Relaxed structures: F-43m BeSe(100) on P-43m Cu3VSe4(100)

10 cells of BeSe(100) on 4 of Cu3VSe4(100), with [02-1] along [001]; the film is strained by −3.8% and −3.8% in the plane and +3.0% along its normal. The learned potential PET-MAD placed the film on the substrate, for up to three pairs of terminations. DFT then relaxed up to 6 Å on each side of the interface, with the rest of the substrate held and the rest of the film rigid, and the same atoms of each slab alone.

The interface (70 Be, 48 Cu, 134 Se and 16 V atoms), relaxed in r2SCAN+rVV10:
268
Lattice="0 11.0929 0 -11.0929 0 0 0 0 53.76" pbc="T T F"
Cu -8.329 2.769 7.07
Cu -2.782 8.315 7.07
Se -9.717 1.379 8.217
Se -4.089 1.456 8.16
Se -1.466 4.08 8.163
Se -6.934 4.156 8.217
Se -4.17 6.925 8.217
Se -9.635 7.002 8.16
Se -7.012 9.626 8.163
Se -1.387 9.703 8.217
V -2.777 2.768 9.526
V -8.323 8.315 9.526
Cu -2.82 0.016 9.552
Cu -5.531 2.723 9.551
V -8.325 2.768 9.612
Cu -0.021 2.81 9.553
Cu -2.738 5.523 9.55
Cu -8.366 5.563 9.552
Cu -11.078 8.27 9.551
V -2.778 8.314 9.612
Cu -5.568 8.357 9.553
Cu -8.285 11.07 9.55
Se -6.968 1.41 10.928
Se -1.421 1.412 10.907
Se -9.681 4.126 10.928
Se -4.135 4.123 10.906
Se -6.967 6.958 10.907
Se -1.422 6.956 10.928
Se -9.681 9.669 10.906
Se -4.134 9.673 10.928
Cu -8.32 2.773 12.334
Cu -2.773 2.773 12.334
Cu -8.32 8.32 12.334
Cu -2.773 8.32 12.334
Se -9.678 1.415 13.75
Se -4.131 1.415 13.75
Se -6.962 4.131 13.75
Se -1.415 4.131 13.75
Se -9.678 6.962 13.75
Se -4.131 6.962 13.75
Se -6.962 9.678 13.75
Se -1.415 9.678 13.75
Cu -8.32 0 15.107
Cu -2.773 0 15.107
V -8.32 2.773 15.107
Cu -5.546 2.773 15.107
V -2.773 2.773 15.107
Cu 0 2.773 15.107
Cu -8.32 5.546 15.107
Cu -2.773 5.546 15.107
V -8.32 8.32 15.107
Cu -5.546 8.32 15.107
V -2.773 8.32 15.107
Cu 0 8.32 15.107
Se -6.962 1.415 16.465
Se -1.415 1.415 16.465
Se -9.678 4.131 16.465
Se -4.131 4.131 16.465
Se -6.962 6.962 16.465
Se -1.415 6.962 16.465
Se -9.678 9.678 16.465
Se -4.131 9.678 16.465
Cu -8.32 2.773 17.881
Cu -2.773 2.773 17.881
Cu -8.32 8.32 17.881
Cu -2.773 8.32 17.881
Se -9.678 1.415 19.296
Se -4.131 1.415 19.296
Se -6.962 4.131 19.296
Se -1.415 4.131 19.296
Se -9.678 6.962 19.296
Se -4.131 6.962 19.296
Se -6.962 9.678 19.296
Se -1.415 9.678 19.296
Cu -8.32 0 20.654
Cu -2.773 0 20.654
V -8.32 2.773 20.654
Cu -5.546 2.773 20.654
V -2.773 2.773 20.654
Cu 0 2.773 20.654
Cu -8.32 5.546 20.654
Cu -2.773 5.546 20.654
V -8.32 8.32 20.654
Cu -5.546 8.32 20.654
V -2.773 8.32 20.654
Cu 0 8.32 20.654
Se -6.962 1.415 22.012
Se -1.415 1.415 22.012
Se -9.678 4.131 22.012
Se -4.131 4.131 22.012
Se -6.962 6.962 22.012
Se -1.415 6.962 22.012
Se -9.678 9.678 22.012
Se -4.131 9.678 22.012
Cu -2.812 2.757 23.405
Cu -8.138 2.943 23.416
Cu -2.936 8.169 23.439
Cu -8.282 8.338 23.405
Se -9.614 1.577 24.663
Se -1.467 9.498 24.73
Se -4.141 1.371 24.826
Se -1.527 4.236 24.768
Se -9.563 6.874 24.786
Se -6.937 9.73 24.805
Se -6.79 4.164 24.995
Se -4.273 6.958 25.039
Cu -8.361 0.104 26.017
Cu -11.009 2.998 25.965
Cu -0.073 8.079 26.033
V -2.673 2.677 26.11
V -8.422 8.455 26.107
Cu -2.695 11.022 26.056
V -8.314 2.828 26.178
Cu -2.857 5.479 26.334
Cu -8.21 5.629 26.325
V -2.766 8.273 26.254
Cu -5.526 2.622 26.375
Cu -5.576 8.493 26.375
Se -9.962 9.827 27.12
Se -1.135 1.351 27.181
Se -9.607 4.129 27.523
Se -7.179 1.352 27.647
Se -1.441 6.903 27.608
Se -3.931 9.771 27.64
Se -3.933 3.824 27.725
Se -7.186 7.331 27.744
Cu -2.065 2.616 28.914
Cu -9.123 8.722 28.963
Be -8.394 1.295 29.639
Be -0.528 5.987 29.593
Be -2.809 10.108 29.693
Be -4.415 3.514 29.956
Be -6.818 7.848 29.955
Se -0.796 4.08 30.41
Se -1.883 0.729 30.492
Se -10.52 7.467 30.533
Se -6.099 9.676 30.545
Se -9.391 10.713 30.454
Se -5.188 1.725 30.58
Se -8.406 3.101 30.597
Se -4.023 5.371 30.689
Se -2.872 8.323 30.666
Se -7.34 6.056 30.754
Be -0.079 0.179 31.797
Be -10.126 3.503 31.847
Be -3.509 1.283 31.945
Be -6.786 2.43 31.945
Be -2.377 4.666 31.926
Be -1.157 7.999 31.937
Be -7.788 10.15 31.919
Be -8.955 6.775 31.983
Be -4.527 9.005 31.961
Be -5.661 5.714 32.071
Se -10.674 1.837 33.168
Se -2.875 2.956 33.234
Se -1.732 6.304 33.25
Se -8.426 8.499 33.245
Se -0.621 9.659 33.217
Se -7.316 0.731 33.257
Se -6.21 4.031 33.326
Se -9.582 5.13 33.257
Se -5.099 7.398 33.327
Se -3.994 10.706 33.269
Be -5.657 0.178 34.585
Be -8.996 1.288 34.552
Be -1.219 2.39 34.558
Be -4.53 3.496 34.593
Be -7.888 4.608 34.585
Be -0.111 5.721 34.592
Be -3.416 6.835 34.586
Be -6.774 7.95 34.595
Be -10.077 9.061 34.573
Be -2.315 10.166 34.569
Se -1.771 0.732 35.902
Se -5.099 1.842 35.902
Se -8.427 2.951 35.902
Se -0.662 4.06 35.902
Se -3.989 5.17 35.902
Se -7.317 6.279 35.902
Se -10.645 7.388 35.902
Se -2.88 8.497 35.902
Se -6.208 9.607 35.902
Se -9.536 10.716 35.902
Be -0.107 0.178 37.23
Be -3.435 1.287 37.23
Be -6.763 2.396 37.23
Be -10.091 3.506 37.23
Be -2.325 4.615 37.23
Be -5.653 5.724 37.23
Be -8.981 6.833 37.23
Be -1.216 7.943 37.23
Be -4.544 9.052 37.23
Be -7.872 10.161 37.23
Se -7.317 0.732 38.558
Se -10.645 1.842 38.558
Se -2.88 2.951 38.558
Se -6.208 4.06 38.558
Se -9.536 5.17 38.558
Se -1.771 6.279 38.558
Se -5.099 7.388 38.558
Se -8.427 8.497 38.558
Se -0.662 9.607 38.558
Se -3.989 10.716 38.558
Be -5.653 0.178 39.886
Be -8.981 1.287 39.886
Be -1.216 2.396 39.886
Be -4.544 3.506 39.886
Be -7.872 4.615 39.886
Be -0.107 5.724 39.886
Be -3.435 6.833 39.886
Be -6.763 7.943 39.886
Be -10.091 9.052 39.886
Be -2.325 10.161 39.886
Se -1.771 0.732 41.213
Se -5.099 1.842 41.213
Se -8.427 2.951 41.213
Se -0.662 4.06 41.213
Se -3.989 5.17 41.213
Se -7.317 6.279 41.213
Se -10.645 7.388 41.213
Se -2.88 8.497 41.213
Se -6.208 9.607 41.213
Se -9.536 10.716 41.213
Be -0.107 0.176 42.525
Be -3.435 1.285 42.537
Be -6.763 2.394 42.525
Be -10.091 3.504 42.537
Be -2.326 4.613 42.525
Be -5.654 5.722 42.537
Be -8.982 6.832 42.525
Be -1.217 7.941 42.537
Be -4.545 9.05 42.525
Be -7.873 10.159 42.537
Se -7.316 0.739 43.85
Se -10.649 1.832 43.851
Se -2.879 2.957 43.85
Se -6.212 4.051 43.851
Se -9.534 5.176 43.85
Se -1.775 6.269 43.851
Se -5.097 7.395 43.85
Se -8.43 8.488 43.851
Se -0.66 9.613 43.85
Se -3.993 10.707 43.851
Be -5.656 0.174 45.192
Be -8.983 1.282 45.193
Be -1.219 2.393 45.192
Be -4.546 3.5 45.193
Be -7.875 4.612 45.192
Be -0.109 5.719 45.193
Be -3.438 6.83 45.192
Be -6.764 7.937 45.193
Be -10.094 9.049 45.192
Be -2.327 10.156 45.193
Se -1.973 0.795 46.565
Se -4.91 1.773 46.568
Se -8.629 3.014 46.565
Se -0.473 3.991 46.568
Se -4.192 5.233 46.565
Se -7.129 6.21 46.568
Se -10.848 7.451 46.565
Se -2.692 8.428 46.568
Se -6.41 9.67 46.565
Se -9.347 10.647 46.568
Be -0.112 0.186 46.714
Be -6.768 2.405 46.714
Be -2.33 4.623 46.714
Be -8.986 6.842 46.714
Be -4.549 9.06 46.714

The strained slab of F-43m BeSe(100) alone (70 Be and 70 Se atoms), relaxed in r2SCAN+rVV10:
140
Lattice="0 11.0929 0 -11.0929 0 0 0 0 30.24" pbc="T T F"
Be -8.991 1.246 6.915
Be -4.542 3.518 6.911
Be -6.763 7.936 6.906
Be -2.313 10.209 6.915
Se -1.687 0.978 7.125
Se -5.158 1.657 7.125
Se -8.379 3.113 7.113
Se -0.688 3.991 7.134
Se -3.918 5.374 7.123
Se -7.387 6.08 7.124
Se -10.617 7.464 7.134
Se -2.926 8.342 7.113
Se -6.148 9.797 7.124
Se -9.618 10.478 7.125
Be -0.104 5.727 8.034
Be -0.106 0.181 8.501
Be -3.425 1.301 8.502
Be -6.776 2.388 8.493
Be -10.127 3.451 8.468
Be -2.326 4.563 8.474
Be -5.653 5.727 8.492
Be -8.979 6.893 8.473
Be -1.178 8.003 8.469
Be -4.53 9.066 8.492
Be -7.881 10.152 8.502
Se -7.326 0.731 9.842
Se -6.206 4.058 9.835
Se -9.553 5.172 9.828
Se -1.754 6.282 9.828
Se -5.101 7.397 9.835
Se -3.981 10.723 9.842
Se -10.636 1.831 9.857
Se -2.895 2.956 9.86
Se -8.412 8.499 9.86
Se -0.671 9.624 9.857
Be -5.654 0.181 11.156
Be -8.979 1.284 11.167
Be -1.218 2.395 11.159
Be -4.552 3.506 11.168
Be -7.839 4.606 11.176
Be -0.107 5.727 11.189
Be -3.468 6.848 11.176
Be -6.756 7.948 11.168
Be -10.09 9.059 11.16
Be -2.329 10.17 11.167
Se -1.772 0.735 12.489
Se -5.1 1.845 12.489
Se -8.428 2.954 12.489
Se -0.663 4.063 12.489
Se -3.991 5.173 12.489
Se -7.319 6.282 12.489
Se -10.646 7.391 12.489
Se -2.881 8.5 12.489
Se -6.209 9.61 12.489
Se -9.537 10.719 12.489
Be -0.108 0.181 13.817
Be -3.436 1.29 13.817
Be -6.764 2.399 13.817
Be -10.092 3.509 13.817
Be -2.327 4.618 13.817
Be -5.655 5.727 13.817
Be -8.982 6.837 13.817
Be -1.217 7.946 13.817
Be -4.545 9.055 13.817
Be -7.873 10.164 13.817
Se -7.319 0.735 15.145
Se -10.646 1.845 15.145
Se -2.881 2.954 15.145
Se -6.209 4.063 15.145
Se -9.537 5.173 15.145
Se -1.772 6.282 15.145
Se -5.1 7.391 15.145
Se -8.428 8.5 15.145
Se -0.663 9.61 15.145
Se -3.991 10.719 15.145
Be -5.655 0.181 16.473
Be -8.982 1.29 16.473
Be -1.217 2.399 16.473
Be -4.545 3.509 16.473
Be -7.873 4.618 16.473
Be -0.108 5.727 16.473
Be -3.436 6.837 16.473
Be -6.764 7.946 16.473
Be -10.092 9.055 16.473
Be -2.327 10.164 16.473
Se -1.772 0.735 17.801
Se -5.1 1.845 17.801
Se -8.428 2.954 17.801
Se -0.663 4.063 17.801
Se -3.991 5.173 17.801
Se -7.319 6.282 17.801
Se -10.646 7.391 17.801
Se -2.881 8.5 17.801
Se -6.209 9.61 17.801
Se -9.537 10.719 17.801
Be -0.109 0.179 19.113
Be -3.437 1.288 19.125
Be -6.764 2.398 19.113
Be -10.092 3.507 19.125
Be -2.327 4.616 19.113
Be -5.655 5.725 19.125
Be -8.983 6.835 19.113
Be -1.218 7.944 19.125
Be -4.546 9.053 19.113
Be -7.874 10.162 19.125
Se -7.317 0.742 20.438
Se -10.65 1.835 20.438
Se -2.88 2.961 20.438
Se -6.213 4.054 20.438
Se -9.536 5.179 20.438
Se -1.776 6.272 20.438
Se -5.099 7.398 20.438
Se -8.432 8.491 20.438
Se -0.661 9.616 20.438
Se -3.994 10.71 20.438
Be -5.658 0.177 21.78
Be -8.984 1.285 21.78
Be -1.22 2.396 21.78
Be -4.547 3.503 21.78
Be -7.876 4.615 21.78
Be -0.11 5.722 21.78
Be -3.439 6.833 21.78
Be -6.766 7.941 21.78
Be -10.095 9.052 21.78
Be -2.329 10.159 21.78
Se -1.975 0.798 23.152
Se -4.911 1.776 23.156
Se -8.63 3.017 23.152
Se -0.474 3.994 23.156
Se -4.193 5.236 23.152
Se -7.13 6.213 23.156
Se -10.849 7.454 23.152
Se -2.693 8.432 23.156
Se -6.412 9.673 23.152
Se -9.349 10.65 23.156
Be -0.113 0.189 23.301
Be -6.769 2.408 23.301
Be -2.332 4.626 23.301
Be -8.987 6.845 23.301
Be -4.55 9.063 23.301

The interface (70 Be, 48 Cu, 134 Se and 16 V atoms), relaxed in r2SCAN+rVV10:
268
Lattice="0 11.0929 0 -11.0929 0 0 0 0 56" pbc="T T F"
Cu -8.329 2.769 6.813
Cu -2.782 8.315 6.813
Se -4.089 1.456 7.903
Se -1.466 4.08 7.906
Se -9.635 7.002 7.903
Se -7.012 9.626 7.906
Se -9.717 1.379 7.961
Se -6.934 4.156 7.961
Se -4.17 6.925 7.961
Se -1.387 9.703 7.961
Cu -2.82 0.016 9.296
Cu -5.531 2.723 9.295
V -2.777 2.768 9.269
Cu -0.021 2.81 9.297
Cu -2.738 5.523 9.294
Cu -8.366 5.563 9.296
Cu -11.078 8.27 9.295
V -8.323 8.315 9.269
Cu -5.568 8.357 9.297
Cu -8.285 11.07 9.294
V -8.325 2.768 9.356
V -2.778 8.314 9.356
Se -4.135 4.123 10.65
Se -9.681 9.669 10.65
Se -6.968 1.41 10.671
Se -1.421 1.412 10.651
Se -9.681 4.126 10.672
Se -6.967 6.958 10.651
Se -1.422 6.956 10.671
Se -4.134 9.673 10.672
Cu -8.32 2.773 12.078
Cu -2.773 2.773 12.078
Cu -8.32 8.32 12.078
Cu -2.773 8.32 12.078
Se -9.678 1.415 13.493
Se -4.131 1.415 13.493
Se -6.962 4.131 13.493
Se -1.415 4.131 13.493
Se -9.678 6.962 13.493
Se -4.131 6.962 13.493
Se -6.962 9.678 13.493
Se -1.415 9.678 13.493
Cu -8.32 0 14.851
Cu -2.773 0 14.851
V -8.32 2.773 14.851
Cu -5.546 2.773 14.851
V -2.773 2.773 14.851
Cu 0 2.773 14.851
Cu -8.32 5.546 14.851
Cu -2.773 5.546 14.851
V -8.32 8.32 14.851
Cu -5.546 8.32 14.851
V -2.773 8.32 14.851
Cu 0 8.32 14.851
Se -6.962 1.415 16.209
Se -1.415 1.415 16.209
Se -9.678 4.131 16.209
Se -4.131 4.131 16.209
Se -6.962 6.962 16.209
Se -1.415 6.962 16.209
Se -9.678 9.678 16.209
Se -4.131 9.678 16.209
Cu -8.32 2.773 17.625
Cu -2.773 2.773 17.625
Cu -8.32 8.32 17.625
Cu -2.773 8.32 17.625
Se -9.678 1.415 19.04
Se -4.131 1.415 19.04
Se -6.962 4.131 19.04
Se -1.415 4.131 19.04
Se -9.678 6.962 19.04
Se -4.131 6.962 19.04
Se -6.962 9.678 19.04
Se -1.415 9.678 19.04
Cu -8.32 0 20.398
Cu -2.773 0 20.398
V -8.32 2.773 20.398
Cu -5.546 2.773 20.398
V -2.773 2.773 20.398
Cu 0 2.773 20.398
Cu -8.32 5.546 20.398
Cu -2.773 5.546 20.398
V -8.32 8.32 20.398
Cu -5.546 8.32 20.398
V -2.773 8.32 20.398
Cu 0 8.32 20.398
Se -6.962 1.415 21.756
Se -1.415 1.415 21.756
Se -9.678 4.131 21.756
Se -4.131 4.131 21.756
Se -6.962 6.962 21.756
Se -1.415 6.962 21.756
Se -9.678 9.678 21.756
Se -4.131 9.678 21.756
Cu -8.361 2.737 23.175
Cu -2.723 2.823 23.166
Cu -8.358 8.284 23.159
Cu -2.714 8.373 23.171
Se -6.997 9.673 24.529
Se -9.736 1.408 24.612
Se -4.085 1.451 24.555
Se -6.994 4.118 24.556
Se -1.387 4.175 24.61
Se -9.694 6.938 24.605
Se -4.072 6.987 24.551
Se -1.341 9.713 24.602
Cu -5.511 8.374 25.841
Cu -2.736 0.053 25.918
Cu -5.563 2.748 25.882
V -2.785 2.831 25.926
V -8.286 8.287 25.906
V -2.759 8.378 25.941
Cu -8.33 11.068 25.913
V -8.317 2.742 25.953
Cu -11.075 2.839 26.011
Cu -8.355 5.496 25.958
Cu -2.717 5.62 25.972
Cu 0.001 8.284 26.002
Se -6.962 1.39 27.219
Se -4.189 4.202 27.229
Se -6.866 6.917 27.189
Se -4.128 9.73 27.193
Se -1.449 1.509 27.367
Se -9.564 4.037 27.402
Se -1.511 7.098 27.401
Se -9.615 9.608 27.355
Cu -8.452 7.981 28.537
Cu -2.545 3.188 28.554
Se -10.959 0.087 30.317
Se -6.477 2.397 30.336
Se -2.018 4.641 30.326
Se -8.84 6.548 30.346
Se -4.348 8.855 30.336
Be -1.123 0.472 31.885
Be -5.284 1.878 31.91
Be -7.754 2.721 31.897
Be -0.786 4.052 31.906
Be -3.367 4.92 31.898
Be -7.471 6.314 31.905
Be -10.057 7.172 31.92
Be -3.08 8.52 31.901
Be -5.542 9.364 31.91
Be -9.71 10.769 31.884
Se -5.416 0.074 33.126
Se -8.731 1.188 33.116
Se -0.982 2.277 33.12
Se -4.29 3.394 33.126
Se -7.641 4.524 33.128
Se -10.971 5.613 33.13
Se -3.193 6.711 33.122
Se -6.543 7.846 33.12
Se -9.853 8.959 33.116
Se -2.099 10.049 33.116
Be -7.086 0.605 34.462
Be -10.389 1.756 34.456
Be -2.642 2.825 34.473
Be -5.96 3.983 34.458
Be -9.303 5.047 34.473
Be -1.535 6.189 34.475
Be -4.874 7.255 34.453
Be -8.191 8.414 34.469
Be -0.443 9.482 34.456
Be -3.745 10.635 34.461
Se -10.963 0.072 35.768
Se -3.197 1.181 35.797
Se -6.524 2.294 35.769
Se -9.854 3.4 35.794
Se -2.087 4.507 35.781
Se -5.416 5.62 35.794
Se -8.748 6.731 35.778
Se -0.979 7.838 35.792
Se -4.309 8.944 35.767
Se -7.636 10.057 35.796
Be -1.534 0.628 37.107
Be -4.862 1.737 37.107
Be -8.19 2.846 37.107
Be -0.425 3.955 37.107
Be -3.753 5.065 37.107
Be -7.08 6.174 37.107
Be -10.408 7.283 37.107
Be -2.643 8.393 37.107
Be -5.971 9.502 37.107
Be -9.299 10.611 37.107
Se -5.417 0.073 38.435
Se -8.744 1.182 38.435
Se -0.979 2.292 38.435
Se -4.307 3.401 38.435
Se -7.635 4.51 38.435
Se -10.963 5.62 38.435
Se -3.198 6.729 38.435
Se -6.526 7.838 38.435
Se -9.854 8.947 38.435
Se -2.089 10.057 38.435
Be -7.08 0.628 39.763
Be -10.408 1.737 39.763
Be -2.643 2.846 39.763
Be -5.971 3.955 39.763
Be -9.299 5.065 39.763
Be -1.534 6.174 39.763
Be -4.862 7.283 39.763
Be -8.19 8.393 39.763
Be -0.425 9.502 39.763
Be -3.753 10.611 39.763
Se -10.963 0.073 41.091
Se -3.198 1.182 41.091
Se -6.526 2.292 41.091
Se -9.854 3.401 41.091
Se -2.089 4.51 41.091
Se -5.417 5.62 41.091
Se -8.744 6.729 41.091
Se -0.979 7.838 41.091
Se -4.307 8.947 41.091
Se -7.635 10.057 41.091
Be -1.534 0.628 42.419
Be -4.862 1.737 42.419
Be -8.19 2.846 42.419
Be -0.425 3.955 42.419
Be -3.753 5.065 42.419
Be -7.08 6.174 42.419
Be -10.408 7.283 42.419
Be -2.643 8.393 42.419
Be -5.971 9.502 42.419
Be -9.299 10.611 42.419
Se -5.417 0.074 43.725
Se -8.745 1.182 43.744
Se -0.98 2.292 43.725
Se -4.307 3.401 43.744
Se -7.635 4.511 43.725
Se -10.963 5.619 43.744
Se -3.198 6.73 43.725
Se -6.526 7.838 43.744
Se -9.854 8.948 43.725
Se -2.089 10.056 43.744
Be -7.058 0.617 45.055
Be -10.433 1.743 45.055
Be -2.621 2.836 45.055
Be -5.996 3.962 45.055
Be -9.277 5.054 45.055
Be -1.559 6.18 45.055
Be -4.84 7.273 45.055
Be -8.215 8.399 45.055
Be -0.402 9.492 45.055
Be -3.778 10.617 45.055
Se -10.964 0.071 46.389
Se -3.201 1.182 46.391
Se -6.527 2.29 46.389
Se -9.856 3.4 46.391
Se -2.09 4.508 46.389
Se -5.419 5.619 46.391
Se -8.745 6.727 46.389
Se -0.982 7.837 46.391
Se -4.308 8.945 46.389
Se -7.638 10.056 46.391
Be -1.676 0.206 47.606
Be -4.726 2.15 47.61
Be -8.332 2.425 47.606
Be -0.289 4.369 47.61
Be -3.894 4.643 47.606
Be -6.945 6.587 47.61
Be -10.55 6.862 47.606
Be -2.508 8.806 47.61
Be -6.113 9.08 47.606
Be -9.164 11.024 47.61
Se -8.759 1.182 49.182
Se -4.322 3.401 49.182
Se -10.977 5.619 49.182
Se -6.54 7.838 49.182
Se -2.103 10.056 49.182

The strained slab of F-43m BeSe(100) alone (70 Be and 70 Se atoms), relaxed in r2SCAN+rVV10:
140
Lattice="0 11.0929 0 -11.0929 0 0 0 0 32" pbc="T T F"
Se -10.96 0.078 6.568
Se -6.523 2.296 6.569
Se -2.085 4.515 6.568
Se -8.741 6.733 6.568
Se -4.304 8.952 6.568
Be -1.122 0.496 8.132
Be -5.268 1.878 8.132
Be -7.777 2.715 8.132
Be -0.83 4.097 8.132
Be -3.34 4.933 8.132
Be -7.486 6.315 8.132
Be -9.996 7.152 8.132
Be -3.049 8.534 8.132
Be -5.559 9.37 8.132
Be -9.705 10.752 8.132
Se -5.413 0.078 9.367
Se -8.741 1.187 9.367
Se -0.976 2.296 9.367
Se -4.304 3.406 9.367
Se -7.632 4.515 9.367
Se -10.96 5.624 9.367
Se -3.195 6.734 9.367
Se -6.523 7.843 9.367
Se -9.851 8.952 9.367
Se -2.085 10.061 9.367
Be -7.085 0.61 10.707
Be -10.397 1.765 10.707
Be -2.648 2.828 10.707
Be -5.96 3.984 10.707
Be -9.303 5.047 10.707
Be -1.523 6.203 10.707
Be -4.866 7.266 10.707
Be -8.179 8.421 10.707
Be -0.429 9.484 10.707
Be -3.741 10.64 10.707
Se -10.96 0.079 12.015
Se -3.195 1.188 12.036
Se -6.523 2.297 12.015
Se -9.851 3.406 12.036
Se -2.086 4.516 12.015
Se -5.414 5.625 12.036
Se -8.742 6.734 12.015
Se -0.977 7.844 12.036
Se -4.304 8.953 12.015
Se -7.632 10.062 12.036
Be -1.531 0.634 13.346
Be -4.859 1.743 13.346
Be -8.187 2.852 13.346
Be -0.422 3.962 13.346
Be -3.75 5.071 13.346
Be -7.078 6.18 13.346
Be -10.406 7.289 13.346
Be -2.641 8.399 13.346
Be -5.968 9.508 13.346
Be -9.296 10.617 13.346
Se -5.414 0.079 14.674
Se -8.742 1.188 14.674
Se -0.977 2.298 14.674
Se -4.304 3.407 14.674
Se -7.632 4.516 14.674
Se -10.96 5.626 14.674
Se -3.195 6.735 14.674
Se -6.523 7.844 14.674
Se -9.851 8.953 14.674
Se -2.086 10.063 14.674
Be -7.078 0.634 16.001
Be -10.406 1.743 16.001
Be -2.641 2.852 16.001
Be -5.968 3.962 16.001
Be -9.296 5.071 16.001
Be -1.531 6.18 16.001
Be -4.859 7.289 16.001
Be -8.187 8.399 16.001
Be -0.422 9.508 16.001
Be -3.75 10.617 16.001
Se -10.96 0.079 17.329
Se -3.195 1.188 17.329
Se -6.523 2.298 17.329
Se -9.851 3.407 17.329
Se -2.086 4.516 17.329
Se -5.414 5.626 17.329
Se -8.742 6.735 17.329
Se -0.977 7.844 17.329
Se -4.304 8.953 17.329
Se -7.632 10.063 17.329
Be -1.531 0.634 18.657
Be -4.859 1.743 18.657
Be -8.187 2.852 18.657
Be -0.422 3.962 18.657
Be -3.75 5.071 18.657
Be -7.078 6.18 18.657
Be -10.406 7.289 18.657
Be -2.641 8.399 18.657
Be -5.968 9.508 18.657
Be -9.296 10.617 18.657
Se -5.414 0.08 19.963
Se -8.742 1.188 19.983
Se -0.977 2.299 19.963
Se -4.305 3.407 19.983
Se -7.633 4.517 19.963
Se -10.96 5.625 19.983
Se -3.196 6.736 19.963
Se -6.523 7.844 19.983
Se -9.851 8.954 19.963
Se -2.086 10.062 19.983
Be -7.055 0.623 21.293
Be -10.431 1.749 21.293
Be -2.618 2.842 21.293
Be -5.993 3.968 21.293
Be -9.274 5.06 21.293
Be -1.556 6.186 21.293
Be -4.837 7.279 21.293
Be -8.212 8.405 21.293
Be -0.4 9.498 21.293
Be -3.775 10.623 21.293
Se -10.961 0.077 22.628
Se -3.198 1.188 22.63
Se -6.524 2.296 22.628
Se -9.854 3.406 22.63
Se -2.087 4.514 22.628
Se -5.417 5.625 22.63
Se -8.743 6.733 22.628
Se -0.979 7.843 22.63
Se -4.306 8.951 22.628
Se -7.635 10.062 22.63
Be -1.673 0.212 23.845
Be -4.724 2.156 23.848
Be -8.329 2.431 23.845
Be -0.287 4.375 23.848
Be -3.892 4.649 23.845
Be -6.942 6.593 23.848
Be -10.547 6.868 23.845
Be -2.505 8.812 23.848
Be -6.11 9.086 23.845
Be -9.161 11.03 23.848
Se -8.756 1.188 25.421
Se -4.319 3.407 25.421
Se -10.975 5.625 25.421
Se -6.538 7.844 25.421
Se -2.1 10.062 25.421
